Relaxed structures: F-43m ZnS(110) on R-3m CuRhO2(10-14)

3 cells of ZnS(110) on 3 of CuRhO2(10-14), with [1-1-2] along [20-2-1]; the film is strained by +2.0% and −0.9% in the plane and −0.3% along its normal. The learned potential PET-MAD placed the film on the substrate, for up to three pairs of terminations. DFT then relaxed up to 6 Å on each side of the interface, with the rest of the substrate held and the rest of the film rigid, and the same atoms of each slab alone.

The interface (30 Cu, 60 O, 30 Rh, 30 S and 30 Zn atoms), relaxed in r2SCAN+rVV10:
180
Lattice="0 6.7063 0 -9.2158 0 0 0 0 53.76" pbc="T T F"
O -6.147 3.309 6.616
O -3.075 3.309 6.616
O -0.003 3.309 6.616
Rh -7.684 3.411 7.708
Rh -4.612 3.411 7.708
Rh -1.54 3.411 7.708
Cu -7.682 1.103 8.302
Cu -4.61 1.103 8.302
Cu -1.538 1.103 8.302
O -7.681 6.052 8.734
O -4.609 6.052 8.734
O -1.537 6.052 8.734
O -6.147 3.777 9.045
O -3.075 3.777 9.045
O -0.003 3.777 9.045
Rh -6.145 5.554 9.915
Rh -3.073 5.554 9.915
Rh -0.001 5.554 9.915
Cu -6.148 2.244 10.05
Cu -3.076 2.244 10.05
Cu -0.004 2.244 10.05
O -6.144 0.627 10.941
O -3.072 0.627 10.941
O -0.001 0.627 10.941
O -7.68 5.114 11.237
O -4.608 5.114 11.237
O -1.536 5.114 11.237
Rh -7.68 0.21 12.201
Rh -4.608 0.21 12.201
Rh -1.536 0.21 12.201
Cu -7.68 3.563 12.201
Cu -4.608 3.563 12.201
Cu -1.536 3.563 12.201
O -7.68 2.011 13.168
O -4.608 2.011 13.168
O -1.536 2.011 13.168
O -6.144 6.521 13.492
O -3.072 6.521 13.492
O 0 6.521 13.492
Rh -6.144 1.617 14.459
Rh -3.072 1.617 14.459
Rh 0 1.617 14.459
Cu -6.144 4.97 14.459
Cu -3.072 4.97 14.459
Cu 0 4.97 14.459
O -6.144 3.418 15.426
O -3.072 3.418 15.426
O 0 3.418 15.426
O -7.68 1.222 15.75
O -4.608 1.222 15.75
O -1.536 1.222 15.75
Rh -7.68 3.024 16.717
Rh -4.608 3.024 16.717
Rh -1.536 3.024 16.717
Cu -7.68 6.377 16.717
Cu -4.608 6.377 16.717
Cu -1.536 6.377 16.717
O -7.68 4.825 17.684
O -4.608 4.825 17.684
O -1.536 4.825 17.684
O -6.144 2.629 18.008
O -3.072 2.629 18.008
O 0 2.629 18.008
Cu -6.144 1.078 18.975
Cu -3.072 1.078 18.975
Cu 0 1.078 18.975
Rh -6.144 4.431 18.975
Rh -3.072 4.431 18.975
Rh 0 4.431 18.975
O -6.144 6.233 19.942
O -3.072 6.233 19.942
O 0 6.233 19.942
O -7.68 4.036 20.265
O -4.608 4.036 20.265
O -1.536 4.036 20.265
Cu -7.68 2.485 21.232
Cu -4.608 2.485 21.232
Cu -1.536 2.485 21.232
Rh -7.68 5.838 21.232
Rh -4.608 5.838 21.232
Rh -1.536 5.838 21.232
O -7.68 0.933 22.199
O -4.608 0.933 22.199
O -1.536 0.933 22.199
O -6.144 5.444 22.523
O -3.072 5.444 22.523
O 0 5.444 22.523
Rh -6.138 0.542 23.486
Rh -3.077 0.55 23.493
Rh 0 0.531 23.483
Cu -9.196 3.881 23.465
Cu -6.138 3.898 23.495
Cu -3.09 3.89 23.454
O -9.204 2.332 24.428
O -3.091 2.367 24.433
O -6.123 2.343 24.454
O -7.671 0.108 24.748
O -4.612 0.182 24.803
O -1.541 0.168 24.785
Rh -7.659 1.913 25.716
Rh -1.543 1.996 25.713
Cu -7.595 5.252 25.699
Rh -4.605 1.998 25.768
Cu -4.691 5.345 25.77
Cu -1.502 5.342 25.767
O -7.63 3.674 26.638
O -1.484 3.786 26.694
O -4.632 3.832 26.763
O -0.044 1.519 26.941
O -6.114 1.538 27.012
O -3.051 1.657 27.06
Cu -6.5 6.433 27.809
Cu -9.051 6.605 27.798
Rh -9.115 3.288 27.98
Rh -6.201 3.343 28.046
Rh -3.016 3.425 28.027
Cu -2.509 0.314 28.289
O -1.445 2.584 29.029
S -8.096 5.148 29.022
O -7.698 2.56 29.158
O -4.598 3.3 29.363
S -5.411 0.459 29.823
S -2.369 5.634 29.95
Zn -7.687 0.845 29.951
Zn -4.694 5.091 30.214
Zn -1.754 3.544 30.571
Zn -4.809 2.215 31.157
Zn -1.788 0.091 31.919
S -8.693 0.181 31.93
S -2.651 2.223 32.098
S -5.664 4.235 32.106
Zn -7.837 4.78 32.051
S -5.593 1.138 33.731
S -8.749 3.415 33.727
S -2.585 5.626 33.772
Zn -4.928 5.659 33.84
Zn -7.862 1.215 33.87
Zn -1.847 3.446 33.909
S -8.732 0.001 35.693
Zn -1.839 0.017 35.693
S -2.589 2.237 35.693
Zn -4.911 2.252 35.693
Zn -7.983 4.488 35.693
S -5.66 4.472 35.693
Zn -7.983 1.134 37.585
S -5.66 1.119 37.585
S -8.732 3.355 37.585
Zn -1.839 3.37 37.585
Zn -4.911 5.605 37.585
S -2.589 5.59 37.585
S -8.732 0.001 39.477
Zn -1.839 0.017 39.477
S -2.589 2.237 39.477
Zn -4.911 2.252 39.477
Zn -7.983 4.488 39.477
S -5.66 4.472 39.477
Zn -7.983 1.134 41.369
S -5.66 1.119 41.369
S -8.732 3.355 41.369
Zn -1.839 3.37 41.369
Zn -4.911 5.605 41.369
S -2.589 5.59 41.369
Zn -1.835 0.026 43.233
Zn -4.907 2.261 43.233
Zn -7.979 4.497 43.233
S -8.722 0.015 43.279
S -2.578 2.251 43.279
S -5.65 4.486 43.279
S -5.66 1.12 45.134
S -8.732 3.355 45.134
S -2.588 5.591 45.134
Zn -7.984 1.132 45.23
Zn -1.84 3.367 45.23
Zn -4.912 5.603 45.23
Zn -1.634 0.341 46.593
Zn -4.706 2.577 46.593
Zn -7.778 4.812 46.593
S -8.691 0.079 47.156
S -2.547 2.315 47.156
S -5.619 4.55 47.156

The strained slab of F-43m ZnS(110) alone (30 S and 30 Zn atoms), relaxed in r2SCAN+rVV10:
60
Lattice="0 6.7063 0 -9.2158 0 0 0 0 30.72" pbc="T T F"
S -5.627 1.195 6.734
S -8.701 3.429 6.736
S -2.556 5.664 6.734
Zn -7.785 1.457 7.297
Zn -1.643 3.692 7.298
Zn -4.715 5.928 7.298
Zn -1.848 0.011 8.661
Zn -4.919 2.247 8.662
Zn -7.993 4.482 8.662
S -8.74 0 8.759
S -2.598 2.234 8.76
S -5.669 4.47 8.761
S -5.66 1.131 10.614
S -8.732 3.366 10.614
S -2.587 5.603 10.613
Zn -7.987 1.143 10.66
Zn -1.844 3.378 10.658
Zn -4.914 5.613 10.659
Zn -1.85 0.012 12.523
Zn -4.921 2.247 12.523
S -2.599 2.232 12.523
Zn -7.994 4.482 12.523
S -5.671 4.467 12.523
S -8.743 6.703 12.523
Zn -7.994 1.129 14.415
S -5.671 1.114 14.415
S -8.743 3.349 14.415
Zn -1.85 3.365 14.415
Zn -4.921 5.6 14.415
S -2.599 5.585 14.415
Zn -1.85 0.012 16.307
Zn -4.921 2.247 16.307
S -2.599 2.232 16.307
Zn -7.994 4.482 16.307
S -5.671 4.467 16.307
S -8.743 6.703 16.307
Zn -7.994 1.129 18.2
S -5.671 1.114 18.2
S -8.743 3.349 18.2
Zn -1.85 3.365 18.2
Zn -4.921 5.6 18.2
S -2.599 5.585 18.2
S -8.732 0.01 20.11
Zn -1.845 0.021 20.063
S -2.589 2.245 20.11
Zn -4.917 2.256 20.063
Zn -7.989 4.492 20.063
S -5.661 4.481 20.11
S -5.67 1.115 21.964
S -8.742 3.35 21.964
S -2.598 5.586 21.964
Zn -7.994 1.127 22.06
Zn -1.85 3.362 22.06
Zn -4.922 5.597 22.06
Zn -1.645 0.336 23.423
Zn -4.716 2.572 23.423
Zn -7.788 4.807 23.423
S -8.701 0.074 23.986
S -2.557 2.31 23.986
S -5.629 4.545 23.986
